Relaxed surfaces of NiAl (Pm-3m)

Miller indices refer to the conventional cell with roughly a = 2.9 Å. A slab's termination, or an adsorbate's site, needn't be the most stable one. Unless it was free, the lattice is the bulk crystal's, which may come from another functional.

A (110) slab (4 Al and 4 Ni atoms), relaxed in RPBE:
8
Lattice="2.9161 0 0 0 4.124 0 0 0 20.166" pbc="T T F"
Al 1.458 0 6.923
Ni 0 2.062 7.076
Al 1.458 2.062 9.03
Ni 0 0 9.092
Al 1.458 0 11.136
Ni 0 2.062 11.074
Ni 0 0 13.09
Al 1.458 2.062 13.243

A (110) slab with C added as an adsorbate (8 Al, 1 C and 8 Ni atoms), relaxed in RPBE with the first 8 atoms held:
17
Lattice="2.9161 4.124 0 -2.9161 4.124 0 0 0 20.166" pbc="T T F"
Al -1.458 4.124 5.673
Al 1.458 4.124 5.673
Ni 0 2.062 5.826
Ni 0 6.186 5.826
Ni 0 0 7.842
Al -1.458 2.062 7.78
Al 1.458 2.062 7.78
Ni 0 4.124 7.842
Ni 0 2.062 9.844
Al 1.458 4.124 9.812
Ni 0 6.186 9.844
Al -1.458 4.124 9.934
Ni 0.259 4.122 11.923
Ni 2.657 4.122 11.923
Al -1.458 2.137 11.985
Al -1.458 6.108 11.985
C -1.458 4.122 12.447

A (110) slab with O added as an adsorbate (8 Al, 8 Ni and 1 O atoms), relaxed in RPBE with the first 8 atoms held:
17
Lattice="2.9161 4.124 0 -2.9161 4.124 0 0 0 20.166" pbc="T T F"
Al -1.458 4.124 5.673
Al 1.458 4.124 5.673
Ni 0 2.062 5.826
Ni 0 6.186 5.826
Ni 0 0 7.842
Al -1.458 2.062 7.78
Al 1.458 2.062 7.78
Ni 0 4.124 7.842
Al -1.433 4.079 9.848
Al 1.433 4.079 9.848
Ni 0 6.159 9.814
Ni 0 2.014 9.914
Ni 0 8.169 11.707
Ni 0 3.835 11.86
Al -1.437 6.016 12.079
Al 1.437 6.016 12.079
O 0 5.488 13.071

A (110) slab with O added as an adsorbate (8 Al, 8 Ni and 1 O atoms), relaxed in RPBE with the first 8 atoms held:
17
Lattice="2.9161 4.124 0 -2.9161 4.124 0 0 0 20.166" pbc="T T F"
Al -1.458 4.124 5.673
Al 1.458 4.124 5.673
Ni 0 2.062 5.826
Ni 0 6.186 5.826
Ni 0 0 7.842
Al -1.458 2.062 7.78
Al 1.458 2.062 7.78
Ni 0 4.124 7.842
Ni 0 2.062 9.809
Al -1.458 4.124 9.859
Al 1.458 4.124 9.859
Ni 0 6.186 9.89
Ni 0 4.193 11.797
Ni 0 8.179 11.797
Al -1.429 6.186 12.071
Al 1.429 6.186 12.071
O 0 2.062 13.082
